Relaxed point defects in P2S3SeBr2Zn8 (P-4)

Each is one defect in a periodic cell, named by the atoms that it adds and removes. Nearby atoms may have rearranged, and its site needn't be the most stable one. Unless it was free, the lattice is the bulk crystal's, which may come from another functional.

Zn in place of one Br atom (Br7P8S12Se4Zn33, charge -1), relaxed in r2SCAN:
64
Lattice="-11.201 0 0 0 -11.201 0 -5.6005 -5.6005 11.0694" pbc="T T T"
P -0.067 -11.162 0.086
P -11.125 -5.656 0.119
Se -2.681 -2.852 0.08
Se -8.539 -2.751 0.069
Zn -4.47 -9.863 1.073
Zn -6.756 -7.035 1.125
Zn -6.711 -1.52 1.133
Zn -4.485 -4.079 1.186
Zn -10.028 -9.694 1.308
Zn -1.187 -7.129 1.316
Zn -10.078 -4.091 1.421
Zn -1.143 -1.485 1.4
S -5.626 -8.451 2.618
Br -8.404 -11.208 2.763
Br -2.793 -11.175 2.823
Br -8.412 -5.607 2.833
Br -2.804 -5.586 2.759
S -5.609 -2.775 2.77
S -11.2 -8.405 2.866
S -11.187 -2.748 2.999
Zn -6.823 -9.676 4.238
Zn -4.438 -7.13 4.173
Zn -4.369 -12.697 4.3
Zn -6.852 -4.042 4.308
Zn -9.993 -12.558 4.533
Zn -12.383 -9.643 4.484
Zn -10.023 -7.132 4.456
Zn -12.39 -4.125 4.495
S -2.945 -8.417 5.449
P -5.542 -5.551 5.424
P -5.664 -11.218 5.47
S -8.295 -8.349 5.494
S -13.966 -13.92 5.552
S -8.444 -2.826 5.571
P -11.326 -5.748 5.739
P -11.061 -10.955 5.822
Zn -7.14 -12.43 6.727
Zn -4.176 -9.993 6.689
Zn -7.037 -6.739 6.656
Zn -4.088 -4.31 6.687
Zn -12.677 -12.299 6.761
Zn -9.731 -4.444 6.771
Zn -12.948 -7.057 6.973
Zn -9.507 -9.533 7.195
S -14.137 -11.228 8.236
S -8.295 -5.572 8.226
Br -11.207 -13.991 8.279
Br -5.622 -13.993 8.268
S -8.297 -11.213 8.327
Zn -11.372 -8.355 8.265
Br -5.607 -8.388 8.275
S -14.147 -5.536 8.283
Zn -9.51 -7.232 9.383
Zn -12.9 -9.812 9.603
Zn -12.642 -15.78 9.781
Zn -7.133 -15.616 9.847
Zn -15.306 -12.422 9.837
Zn -9.764 -12.27 9.788
Zn -15.414 -6.704 9.839
Zn -7.009 -10.123 9.908
P -11.038 -5.863 10.785
P -11.337 -11.03 10.896
Se -13.954 -14.082 11.033
Se -8.463 -13.954 11.054

Zn in place of one Br atom (Br7P8S12Se4Zn33, charge -3), relaxed in r2SCAN:
64
Lattice="-11.201 0 0 0 -11.201 0 -5.6005 -5.6005 11.0694" pbc="T T T"
Se -8.393 -8.484 0.034
Se -2.8 -8.454 0.023
P -5.677 -5.689 0.065
P -11.167 -5.629 0.143
Zn -6.686 -1.608 1.002
Zn -4.433 -9.969 1.095
Zn -4.45 -4.128 1.184
Zn -1.192 -1.491 1.24
Zn -10.074 -9.75 1.311
Zn -6.718 -7.233 1.313
Zn -1.182 -7.138 1.341
Zn -10.054 -4.031 1.363
S -5.56 -8.619 2.729
S -5.594 -2.763 2.737
Br -8.39 -11.192 2.762
Br -2.766 -11.204 2.82
Br -8.381 -5.583 2.799
Br -2.791 -5.593 2.763
S -11.198 -8.426 2.875
S -11.151 -2.595 2.871
Zn -4.403 -7.203 4.228
Zn -4.406 -12.662 4.291
Zn -6.865 -9.691 4.349
Zn -6.821 -4.037 4.273
Zn -12.391 -3.947 4.285
Zn -9.986 -7.086 4.414
Zn -9.998 -12.467 4.491
Zn -12.362 -9.58 4.586
P -5.542 -5.572 5.394
S -8.383 -13.922 5.491
S -2.789 -13.916 5.486
P -5.626 -11.193 5.547
S -8.361 -8.355 5.51
S -2.873 -8.342 5.536
P -11.25 -5.492 5.468
P -11.069 -10.956 5.871
Zn -7.085 -6.739 6.603
Zn -9.669 -4.332 6.637
Zn -12.692 -12.335 6.738
Zn -4.073 -9.969 6.734
Zn -4.087 -4.32 6.653
Zn -7.118 -12.399 6.786
Zn -12.522 -6.718 6.969
Zn -9.713 -9.47 7.509
S -8.345 -5.528 8.136
S -14.108 -5.456 8.245
Br -11.19 -14.005 8.275
Br -5.664 -14.027 8.254
S -14.15 -11.368 8.267
Zn -11.794 -8.459 8.264
Br -5.616 -8.39 8.264
S -8.341 -11.252 8.377
Zn -9.771 -7.281 8.985
Zn -12.539 -10.169 9.568
Zn -12.665 -15.746 9.818
Zn -7.113 -15.675 9.772
Zn -15.285 -6.76 9.797
Zn -15.329 -12.411 9.903
Zn -9.719 -12.363 9.879
Zn -7.08 -10.106 9.945
P -11.037 -5.862 10.727
Se -14.058 -8.486 11.031
P -5.613 -5.603 11.05
Se -8.396 -8.402 11.054

Zn in place of one Br atom (Br7P8S12Se4Zn33, charge +2, atomic moments summing to 0.5 μB), relaxed in r2SCAN:
64
Lattice="-11.201 0 0 0 -11.201 0 -5.6005 -5.6005 11.0694" pbc="T T T"
P -0.023 -11.197 0.035
Se -8.419 -8.377 0.006
Zn -4.366 -9.722 1.243
Zn -6.747 -7.074 1.233
Zn -1.166 -7.106 1.247
Zn -10.046 -9.709 1.276
Zn -4.443 -4.105 1.292
Zn -1.156 -1.515 1.287
Zn -10.088 -4.201 1.351
Zn -6.797 -1.483 1.398
S -5.594 -8.436 2.734
Br -8.4 -11.21 2.781
Br -2.824 -11.207 2.754
S -11.206 -8.396 2.794
Br -8.389 -5.605 2.773
Br -2.788 -5.606 2.775
S -11.192 -2.816 2.826
S -5.595 -2.811 2.827
Zn -4.361 -12.727 4.344
Zn -12.413 -9.679 4.308
Zn -6.777 -9.702 4.303
Zn -9.974 -7.15 4.326
Zn -4.377 -7.139 4.277
Zn -6.829 -4.109 4.338
Zn -9.982 -12.735 4.361
Zn -12.416 -4.129 4.35
P -11.215 -11.191 5.533
P -5.594 -11.22 5.526
S -8.369 -8.42 5.499
S -2.812 -8.425 5.509
P -5.598 -5.645 5.508
S -13.975 -2.814 5.529
S -8.394 -2.816 5.531
P -11.162 -5.637 5.559
Zn -9.51 -10.126 6.566
Zn -12.778 -6.814 6.62
Zn -7.086 -12.461 6.732
Zn -12.704 -12.438 6.741
Zn -4.098 -9.986 6.721
Zn -7.091 -6.861 6.736
Zn -9.67 -4.369 6.738
Zn -4.114 -4.357 6.663
S -14.011 -11.208 8.238
S -8.375 -11.216 8.247
S -8.374 -5.601 8.248
Br -11.209 -14.013 8.275
Br -5.571 -14.031 8.255
Br -5.594 -8.409 8.271
S -13.999 -5.627 8.276
Zn -12.222 -7.229 9.387
Zn -7.05 -15.635 9.778
Zn -12.709 -15.511 9.783
Zn -15.329 -12.371 9.767
Zn -9.702 -12.358 9.774
Zn -12.761 -10.161 9.837
Zn -7.07 -10.043 9.777
Zn -15.424 -6.756 9.782
Zn -9.524 -6.674 9.896
Se -8.402 -14.015 11.016
P -11.165 -11.179 11.044
P -5.599 -11.214 11.049
Se -13.987 -8.378 11.019
P -11.264 -5.653 11.026
Se -8.395 -8.426 11.068

Zn in place of one Br atom (Br7P8S12Se4Zn33, charge -2, atomic moments summing to 0.5 μB), relaxed in r2SCAN:
64
Lattice="-11.201 0 0 0 -11.201 0 -5.6005 -5.6005 11.0694" pbc="T T T"
P -0.05 -11.173 0.026
P -11.143 -5.648 0.148
Se -8.522 -2.807 0.051
Se -2.735 -2.844 0.06
Zn -4.459 -9.931 1.069
Zn -6.693 -1.565 1.069
Zn -6.725 -7.16 1.221
Zn -4.472 -4.121 1.221
Zn -10.051 -9.717 1.3
Zn -1.194 -7.142 1.325
Zn -1.181 -1.463 1.327
Zn -10.085 -4.06 1.419
S -5.597 -8.555 2.675
Br -8.405 -11.196 2.77
Br -2.787 -11.178 2.826
Br -8.404 -5.585 2.825
Br -2.801 -5.591 2.759
S -5.605 -2.759 2.768
S -11.198 -8.416 2.867
S -11.175 -2.641 2.943
Zn -4.44 -7.157 4.18
Zn -4.392 -12.67 4.311
Zn -6.85 -9.697 4.297
Zn -6.845 -4.033 4.3
Zn -10.003 -7.083 4.411
Zn -12.394 -3.997 4.391
Zn -9.99 -12.492 4.54
Zn -12.361 -9.605 4.541
P -5.541 -5.554 5.411
S -13.979 -13.893 5.543
P -5.651 -11.203 5.531
S -2.931 -8.382 5.465
S -8.323 -8.331 5.496
S -8.422 -13.977 5.55
P -11.302 -5.598 5.576
P -11.058 -10.926 5.878
Zn -7.049 -6.727 6.647
Zn -4.136 -9.967 6.732
Zn -9.715 -4.404 6.716
Zn -4.075 -4.316 6.673
Zn -7.133 -12.419 6.781
Zn -12.684 -12.283 6.783
Zn -12.773 -6.924 6.859
Zn -9.556 -9.395 7.337
S -8.337 -5.573 8.194
S -14.12 -5.539 8.245
Br -11.21 -13.996 8.279
Br -5.634 -14.011 8.274
S -14.147 -11.263 8.285
S -8.325 -11.202 8.348
Zn -11.614 -8.432 8.259
Br -5.622 -8.386 8.287
Zn -9.604 -7.356 9.206
Zn -12.761 -9.944 9.68
Zn -12.647 -15.792 9.774
Zn -7.139 -15.638 9.804
Zn -9.758 -12.285 9.82
Zn -15.356 -6.732 9.821
Zn -15.305 -12.418 9.892
Zn -7.043 -10.128 9.943
P -11.03 -5.889 10.738
P -11.319 -11.167 11.044
Se -13.961 -14.104 11.056
Se -8.454 -13.99 11.064

Zn in place of one S atom (Br8P8S11Se4Zn33, charge +2), relaxed in r2SCAN:
64
Lattice="-11.201 0 0 0 -11.201 0 -5.6005 -5.6005 11.0694" pbc="T T T"
P -5.593 -5.586 0.009
Se -2.796 -2.8 0.042
P -11.194 -0.017 0.008
Zn -10.023 -9.684 1.189
Zn -4.415 -9.735 1.235
Zn -6.78 -7.112 1.184
Zn -1.197 -7.079 1.214
Zn -10.065 -4.078 1.242
Zn -6.747 -1.518 1.241
Zn -4.445 -4.106 1.295
Zn -1.151 -1.489 1.292
S -11.226 -8.418 2.744
Br -8.402 -11.172 2.779
Br -2.809 -11.199 2.801
S -5.587 -8.378 2.75
Br -8.398 -5.621 2.78
Br -2.786 -5.601 2.793
S -11.198 -2.807 2.819
S -5.608 -2.786 2.815
Zn -6.523 -10.008 3.995
Zn -10.296 -6.785 3.982
Zn -9.968 -12.747 4.333
Zn -4.372 -12.733 4.346
Zn -12.453 -9.662 4.302
Zn -4.343 -7.136 4.299
Zn -12.436 -4.071 4.341
Zn -6.832 -4.052 4.332
P -11.226 -11.207 5.458
S -2.801 -8.404 5.518
P -5.566 -5.588 5.459
S -14.001 -2.801 5.539
S -8.401 -2.802 5.535
P -5.588 -11.236 5.605
Zn -8.387 -8.385 5.593
P -11.216 -5.566 5.603
Zn -12.724 -12.429 6.722
Zn -4.059 -9.967 6.733
Zn -12.745 -6.838 6.728
Zn -4.072 -4.369 6.729
Zn -7.141 -12.454 6.761
Zn -9.66 -4.353 6.756
Zn -6.818 -6.543 7.048
Zn -9.983 -10.249 7.051
S -13.985 -11.19 8.246
S -14.008 -5.61 8.245
Br -11.193 -13.991 8.257
Br -5.606 -14.015 8.259
S -8.383 -11.218 8.31
Br -11.184 -8.397 8.279
Br -5.616 -8.4 8.276
S -8.421 -5.582 8.312
Zn -12.684 -15.656 9.77
Zn -7.064 -15.624 9.834
Zn -9.723 -12.386 9.841
Zn -15.314 -12.342 9.77
Zn -12.714 -10.063 9.83
Zn -15.276 -6.74 9.826
Zn -7.107 -10.024 9.863
Zn -9.687 -6.773 9.877
Se -14.001 -14 11.001
Se -8.408 -14.017 11.058
P -16.79 -11.201 11.06
Se -14 -8.403 11.065
P -11.214 -5.602 11.064

Zn in place of one S atom (Br8P8S11Se4Zn33, charge +4), relaxed in r2SCAN:
64
Lattice="-11.201 0 0 0 -11.201 0 -5.6005 -5.6005 11.0694" pbc="T T T"
P -5.605 -11.205 0.024
Se -2.823 -8.412 0.012
P -5.588 -5.628 0.012
Se -2.727 -2.873 0.113
Zn -9.98 -9.729 1.183
Zn -6.761 -7.179 1.173
Zn -1.192 -7.09 1.22
Zn -10.03 -4.114 1.215
Zn -6.738 -1.555 1.235
Zn -4.389 -9.756 1.285
Zn -4.467 -4.134 1.297
Zn -1.122 -1.499 1.334
S -11.208 -8.442 2.72
Br -8.396 -11.2 2.755
Br -2.775 -11.222 2.8
S -5.593 -8.405 2.754
Br -8.361 -5.631 2.767
Br -2.779 -5.618 2.815
S -11.151 -2.855 2.814
S -5.593 -2.804 2.807
Zn -10.298 -6.71 3.781
Zn -6.458 -10.119 3.907
Zn -12.581 -3.984 4.199
Zn -4.363 -12.752 4.333
Zn -9.952 -12.717 4.281
Zn -12.427 -9.658 4.287
Zn -4.404 -7.177 4.308
Zn -6.815 -4.072 4.309
P -11.245 -11.237 5.429
S -8.354 -13.948 5.461
S -2.816 -8.431 5.473
P -5.555 -5.582 5.457
P -11.21 -5.547 5.509
S -14.003 -2.817 5.545
P -5.554 -11.249 5.586
Zn -12.971 -6.729 6.548
Zn -7.09 -12.456 6.739
Zn -12.748 -12.42 6.696
Zn -4.06 -9.974 6.734
Zn -4.082 -4.362 6.725
Zn -9.719 -4.067 6.674
Zn -10.006 -10.519 7.104
Zn -10.168 -6.673 7.18
Zn -6.651 -6.473 7.164
S -14.007 -11.224 8.237
S -13.991 -5.595 8.232
Br -5.624 -14.052 8.259
Br -11.193 -14.002 8.251
S -8.32 -11.282 8.324
Br -11.081 -8.536 8.333
Br -5.612 -8.431 8.278
S -8.459 -5.615 8.269
Zn -12.658 -15.667 9.778
Zn -15.323 -12.397 9.752
Zn -9.698 -12.385 9.841
Zn -15.259 -6.795 9.773
Zn -12.846 -10.218 9.941
Zn -7.064 -10.062 9.869
Zn -6.919 -15.475 9.982
Zn -9.511 -6.716 10.157
Se -13.992 -14.031 10.984
P -16.762 -11.245 11.065
Se -13.994 -8.418 11.051
P -16.754 -5.68 11.067

Zn in place of one S atom (Br8P8S11Se4Zn33, charge -2), relaxed in r2SCAN:
64
Lattice="-11.201 0 0 0 -11.201 0 -5.6005 -5.6005 11.0694" pbc="T T T"
P -5.619 -11.189 0.04
Se -8.43 -2.727 0.007
Se -2.746 -2.716 0.026
P -11.12 -10.871 0.262
Zn -1.068 -7.195 0.848
Zn -4.427 -9.69 1.288
Zn -6.739 -7.013 1.286
Zn -10.05 -4.101 1.29
Zn -4.395 -4.06 1.287
Zn -6.782 -1.466 1.333
Zn -1.109 -1.333 1.307
Zn -10.197 -8.969 1.615
Br -8.356 -5.487 2.732
Br -2.871 -11.247 2.816
S -5.597 -8.383 2.828
Br -2.905 -5.511 2.789
S -11.225 -2.787 2.817
S -5.584 -2.775 2.821
Br -8.339 -11.285 2.858
Zn -12.153 -8.195 2.9
Zn -10.002 -7.941 3.992
Zn -9.997 -12.695 4.333
Zn -6.78 -9.759 4.345
Zn -12.367 -4.22 4.332
Zn -6.847 -4.079 4.286
Zn -4.325 -12.732 4.353
Zn -4.376 -7.108 4.371
Zn -12.42 -9.536 4.725
P -11.123 -5.91 5.287
P -5.632 -5.573 5.524
S -13.957 -2.865 5.525
S -8.442 -2.844 5.526
P -11.225 -11.26 5.628
P -5.587 -11.265 5.589
S -8.32 -8.502 5.598
S -2.998 -8.365 5.822
Zn -9.692 -4.598 6.533
Zn -7.149 -12.48 6.735
Zn -12.715 -6.761 6.713
Zn -7.111 -6.837 6.729
Zn -4.1 -4.381 6.735
Zn -12.72 -12.51 6.786
Zn -9.665 -10.03 6.751
Zn -4.218 -9.987 6.9
Br -11.22 -14.114 8.198
Br -5.58 -13.997 8.276
S -13.948 -11.168 8.267
S -8.388 -11.213 8.273
Br -11.168 -8.378 8.295
S -8.402 -5.617 8.251
S -13.989 -5.539 8.295
Br -5.641 -8.251 8.368
Zn -9.816 -12.339 9.715
Zn -7.104 -9.927 9.735
Zn -7.077 -15.687 9.838
Zn -12.664 -15.579 9.829
Zn -15.225 -12.284 9.819
Zn -12.69 -9.963 9.824
Zn -9.713 -6.72 9.838
Zn -15.27 -6.481 10.03
Se -8.549 -14.014 10.856
P -5.584 -11.076 10.933
Se -13.944 -13.918 11.058
P -11.182 -11.126 11.064

Zn in place of one S atom (Br8P8S11Se4Zn33, charge -4), relaxed in r2SCAN:
64
Lattice="-11.201 0 0 0 -11.201 0 -5.6005 -5.6005 11.0694" pbc="T T T"
P -0.002 -11.172 0.004
Se -8.415 -8.386 0.039
Se -2.806 -8.384 0.138
Se -8.43 -2.789 0.058
Zn -10.068 -4.149 1.248
Zn -4.443 -4.077 1.213
Zn -1.194 -1.484 1.226
Zn -6.785 -1.416 1.232
Zn -4.537 -9.683 1.3
Zn -6.727 -7.071 1.34
Zn -1.073 -7.097 1.323
Zn -10.089 -9.712 1.353
Br -8.442 -11.289 2.711
Br -2.827 -11.207 2.734
Br -2.77 -5.553 2.706
Br -8.397 -5.482 2.711
S -11.264 -2.837 2.747
S -5.562 -2.706 2.725
S -5.666 -8.433 2.829
S -11.115 -8.335 2.865
Zn -10.009 -12.728 4.229
Zn -4.406 -7.132 4.237
Zn -6.839 -4.013 4.186
Zn -12.376 -9.629 4.298
Zn -4.421 -12.676 4.391
Zn -12.39 -4.125 4.393
Zn -9.537 -7.574 5.15
Zn -7.371 -9.369 5.261
P -11.319 -11.303 5.446
P -5.502 -5.455 5.351
S -8.419 -2.788 5.446
P -5.664 -11.114 5.462
S -2.816 -8.385 5.487
P -11.145 -5.693 5.457
S -2.822 -2.81 5.499
Zn -7.144 -6.93 5.859
Zn -9.616 -9.982 6.186
Zn -12.781 -12.459 6.723
Zn -7.131 -12.376 6.673
Zn -4.111 -10.002 6.709
Zn -12.724 -6.762 6.71
Zn -9.706 -4.409 6.676
Zn -4.097 -4.344 6.728
Zn -8.444 -8.25 7.366
Br -11.285 -13.991 8.27
Br -5.575 -13.996 8.279
S -8.5 -11.4 8.26
S -14.013 -11.229 8.265
S -14.033 -5.537 8.26
S -8.354 -5.353 8.273
Br -5.3 -8.443 8.405
Br -11.578 -8.324 8.424
Zn -7.165 -10.084 9.641
Zn -9.674 -6.667 9.637
Zn -12.709 -15.6 9.802
Zn -15.316 -12.358 9.821
Zn -12.752 -10.034 9.833
Zn -15.297 -6.746 9.818
Zn -7.114 -15.556 9.875
Zn -9.713 -12.42 9.877
P -5.658 -11.189 11.005
Se -8.423 -8.377 10.965
P -11.182 -5.582 11.004
P -11.227 -11.199 11.067

Zn in place of one S atom (Br8P8S11Se4Zn33, charge +3, atomic moments summing to 0.5 μB), relaxed in r2SCAN:
64
Lattice="-11.201 0 0 0 -11.201 0 -5.6005 -5.6005 11.0694" pbc="T T T"
P -5.632 -11.185 0.038
P -5.582 -5.61 0.021
P -11.182 -0.05 0.027
Se -2.782 -2.82 0.068
Zn -10.016 -9.697 1.196
Zn -4.395 -9.721 1.25
Zn -6.759 -7.156 1.188
Zn -1.199 -7.081 1.196
Zn -10.04 -4.091 1.23
Zn -4.456 -4.114 1.303
Zn -6.757 -1.524 1.264
Zn -1.153 -1.499 1.325
S -11.245 -8.418 2.73
Br -8.412 -11.18 2.79
Br -2.797 -11.208 2.802
S -5.575 -8.391 2.767
Br -8.396 -5.621 2.779
Br -2.776 -5.618 2.823
S -11.166 -2.832 2.828
S -5.607 -2.8 2.822
Zn -6.434 -10.124 3.908
Zn -10.298 -6.747 3.869
Zn -4.337 -12.781 4.35
Zn -9.968 -12.722 4.332
Zn -12.461 -9.658 4.293
Zn -4.386 -7.146 4.336
Zn -12.474 -4.071 4.264
Zn -6.836 -4.058 4.337
S -8.397 -13.979 5.525
P -11.252 -11.208 5.454
S -2.809 -8.407 5.517
P -5.593 -5.589 5.483
S -13.968 -2.853 5.549
P -5.543 -11.271 5.591
P -11.187 -5.596 5.625
Zn -9.509 -7.127 6.529
Zn -12.74 -12.429 6.714
Zn -7.122 -12.44 6.745
Zn -4.058 -9.972 6.736
Zn -12.825 -6.834 6.727
Zn -4.094 -4.379 6.736
Zn -9.706 -4.185 6.792
Zn -6.82 -6.599 7.048
Zn -9.998 -10.338 7.066
S -13.998 -11.209 8.25
Br -11.21 -13.985 8.274
Br -5.619 -14.035 8.26
S -8.362 -11.223 8.308
Br -11.141 -8.381 8.288
Br -5.618 -8.413 8.28
S -14.016 -5.604 8.254
S -8.456 -5.572 8.312
Zn -12.695 -15.662 9.788
Zn -15.331 -12.372 9.764
Zn -9.7 -12.372 9.84
Zn -15.284 -6.764 9.817
Zn -7.002 -15.591 9.879
Zn -12.777 -10.151 9.894
Zn -7.088 -10.02 9.855
Zn -9.65 -6.734 10.009
Se -14.005 -14.006 11.009
Se -8.405 -14.02 11.043
P -16.784 -11.205 11.057
Se -13.988 -8.408 11.057

Zn in place of one S atom (Br8P8S11Se4Zn33, charge -1, atomic moments summing to 0.6 μB), relaxed in r2SCAN:
64
Lattice="-11.201 0 0 0 -11.201 0 -5.6005 -5.6005 11.0694" pbc="T T T"
P -5.617 -11.199 0.019
Se -8.454 -2.73 0.009
Se -2.728 -2.711 0.016
P -11.107 -10.846 0.307
Zn -1.365 -7.049 1.008
Zn -6.716 -7.027 1.238
Zn -4.464 -9.692 1.28
Zn -10.066 -4.102 1.278
Zn -4.411 -4.022 1.251
Zn -6.79 -1.469 1.304
Zn -1.089 -1.344 1.303
Zn -9.927 -9.162 1.752
Br -8.342 -5.515 2.739
Br -2.892 -11.245 2.822
S -5.619 -8.384 2.817
Br -2.942 -5.488 2.774
S -11.224 -2.799 2.818
S -5.608 -2.774 2.81
Br -8.339 -11.265 2.864
Zn -11.915 -8.187 2.93
Zn -9.752 -7.667 3.937
Zn -10.013 -12.712 4.341
Zn -12.371 -4.235 4.312
Zn -6.84 -4.067 4.309
Zn -4.347 -12.766 4.367
Zn -6.761 -9.749 4.365
Zn -4.427 -7.102 4.361
Zn -12.653 -9.705 4.583
P -11.124 -5.936 5.275
P -5.625 -5.56 5.546
S -13.936 -2.861 5.519
S -8.459 -2.848 5.531
P -5.587 -11.276 5.593
P -11.235 -11.207 5.568
S -8.284 -8.465 5.61
S -3.001 -8.384 5.741
Zn -9.675 -4.625 6.546
Zn -7.162 -12.477 6.736
Zn -9.692 -9.973 6.725
Zn -12.701 -6.825 6.709
Zn -4.073 -4.371 6.735
Zn -12.718 -12.466 6.771
Zn -7.066 -6.829 6.787
Zn -4.217 -9.995 6.898
Br -11.223 -14.107 8.164
S -8.405 -11.185 8.244
Br -5.593 -14.002 8.285
S -13.989 -11.196 8.287
Br -11.186 -8.383 8.286
S -13.983 -5.568 8.273
S -8.374 -5.593 8.281
Br -5.606 -8.285 8.398
Zn -9.83 -12.304 9.682
Zn -12.649 -15.599 9.784
Zn -15.293 -12.347 9.824
Zn -12.732 -9.972 9.82
Zn -7.094 -9.972 9.762
Zn -9.695 -6.721 9.83
Zn -7.05 -15.626 9.881
Zn -15.267 -6.455 10.043
Se -8.585 -13.992 10.879
Se -13.933 -13.946 11.046
P -5.618 -11.155 11.015
P -11.193 -11.105 11.044

Zn in place of one S atom (Br8P8S11Se4Zn33, charge -3, atomic moments summing to 0.5 μB), loosely relaxed in r2SCAN:
64
Lattice="-11.201 0 0 0 -11.201 0 -5.6005 -5.6005 11.0694" pbc="T T T"
P 0 -11.183 0
Se -8.42 -8.386 0.03
P -5.631 -5.6 0.005
Se -8.417 -2.793 0.026
Se -2.816 -8.4 0.114
Zn -10.052 -4.134 1.245
Zn -4.466 -4.062 1.225
Zn -1.18 -1.503 1.231
Zn -6.799 -1.425 1.235
Zn -10.083 -9.719 1.341
Zn -4.542 -9.66 1.333
Zn -6.742 -7.072 1.341
Zn -1.084 -7.12 1.315
Br -8.456 -11.305 2.711
Br -2.761 -5.56 2.71
Br -8.384 -5.473 2.712
S -5.575 -2.688 2.745
Br -2.836 -11.204 2.752
S -11.261 -2.855 2.764
S -11.126 -8.36 2.859
S -5.688 -8.414 2.86
Zn -10.012 -12.73 4.234
Zn -4.389 -7.117 4.243
Zn -6.839 -4.01 4.197
Zn -12.395 -9.647 4.297
Zn -4.479 -12.578 4.383
Zn -12.347 -4.204 4.384
Zn -7.456 -9.26 5.031
Zn -9.465 -7.652 4.957
P -5.471 -5.43 5.358
P -11.312 -11.299 5.458
P -5.766 -11.012 5.485
S -2.816 -8.387 5.499
P -11.065 -5.786 5.473
S -8.42 -2.791 5.466
S -2.818 -2.787 5.46
Zn -7.097 -6.86 5.952
Zn -9.639 -10 6.271
Zn -12.778 -12.473 6.72
Zn -7.136 -12.388 6.692
Zn -4.148 -9.966 6.725
Zn -12.696 -6.795 6.723
Zn -9.693 -4.414 6.681
Zn -4.065 -4.301 6.727
Zn -8.391 -8.266 7.362
S -14.023 -11.22 8.237
S -14.018 -5.544 8.239
Br -11.259 -14.004 8.253
Br -5.593 -13.99 8.265
S -8.489 -11.371 8.269
S -8.378 -5.433 8.275
Br -5.362 -8.445 8.417
Br -11.49 -8.329 8.42
Zn -7.156 -10.124 9.71
Zn -9.716 -6.643 9.721
Zn -12.716 -15.595 9.79
Zn -15.307 -12.355 9.807
Zn -12.739 -10.045 9.808
Zn -15.291 -6.743 9.806
Zn -7.129 -15.598 9.863
Zn -9.719 -12.411 9.877
P -11.213 -16.747 11.047
P -5.633 -11.209 11.034
Se -8.427 -8.382 10.967

Zn in place of one Se atom (Br8P8S12Se3Zn33, charge +2), relaxed in r2SCAN:
64
Lattice="-11.201 0 0 0 -11.201 0 -5.6005 -5.6005 11.0694" pbc="T T T"
Se -2.802 -2.804 0.009
P -5.596 -11.189 0.07
Zn -8.411 -8.411 0.105
P -11.198 -5.618 0.065
Zn -4.413 -9.683 1.298
Zn -1.189 -7.123 1.29
Zn -10.021 -4.089 1.271
Zn -4.453 -4.115 1.254
Zn -6.78 -1.515 1.267
Zn -1.157 -1.491 1.254
Zn -10.238 -9.942 1.522
Zn -6.548 -6.865 1.52
Br -8.4 -11.169 2.787
Br -2.786 -11.194 2.767
S -11.198 -8.381 2.845
Br -8.393 -5.636 2.784
Br -2.814 -5.611 2.76
S -11.191 -2.79 2.787
S -5.617 -2.815 2.789
S -5.595 -8.415 2.852
Zn -4.39 -12.718 4.296
Zn -12.419 -4.096 4.287
Zn -9.998 -12.746 4.356
Zn -12.43 -9.709 4.353
Zn -6.846 -9.671 4.4
Zn -9.962 -7.125 4.402
Zn -4.354 -7.098 4.366
Zn -6.805 -4.066 4.36
P -11.184 -11.204 5.545
P -5.598 -11.212 5.519
S -13.982 -8.392 5.523
P -11.202 -5.583 5.527
P -5.61 -5.604 5.545
S -8.399 -2.801 5.534
S -2.795 -2.799 5.47
S -8.402 -8.396 5.583
Zn -12.729 -12.443 6.67
Zn -7.137 -12.401 6.712
Zn -4.102 -9.942 6.684
Zn -12.697 -6.833 6.713
Zn -9.655 -4.396 6.713
Zn -4.069 -4.351 6.658
Zn -9.687 -9.979 6.768
Zn -7.107 -6.819 6.774
S -13.984 -11.18 8.204
S -14.027 -5.594 8.219
Br -11.246 -14.011 8.279
Br -5.558 -14.001 8.275
S -8.384 -11.199 8.276
Br -11.205 -8.386 8.295
Br -5.591 -8.415 8.294
S -8.41 -5.595 8.278
Zn -12.432 -15.884 9.52
Zn -15.578 -12.101 9.493
Zn -7.112 -15.629 9.8
Zn -9.683 -12.365 9.792
Zn -12.714 -10.009 9.77
Zn -7.084 -10.043 9.826
Zn -15.286 -6.789 9.774
Zn -9.706 -6.752 9.828
P -11.216 -11.2 11.001
P -5.586 -5.605 11.008
Se -8.404 -14 11.065
Se -14.003 -8.404 11.055
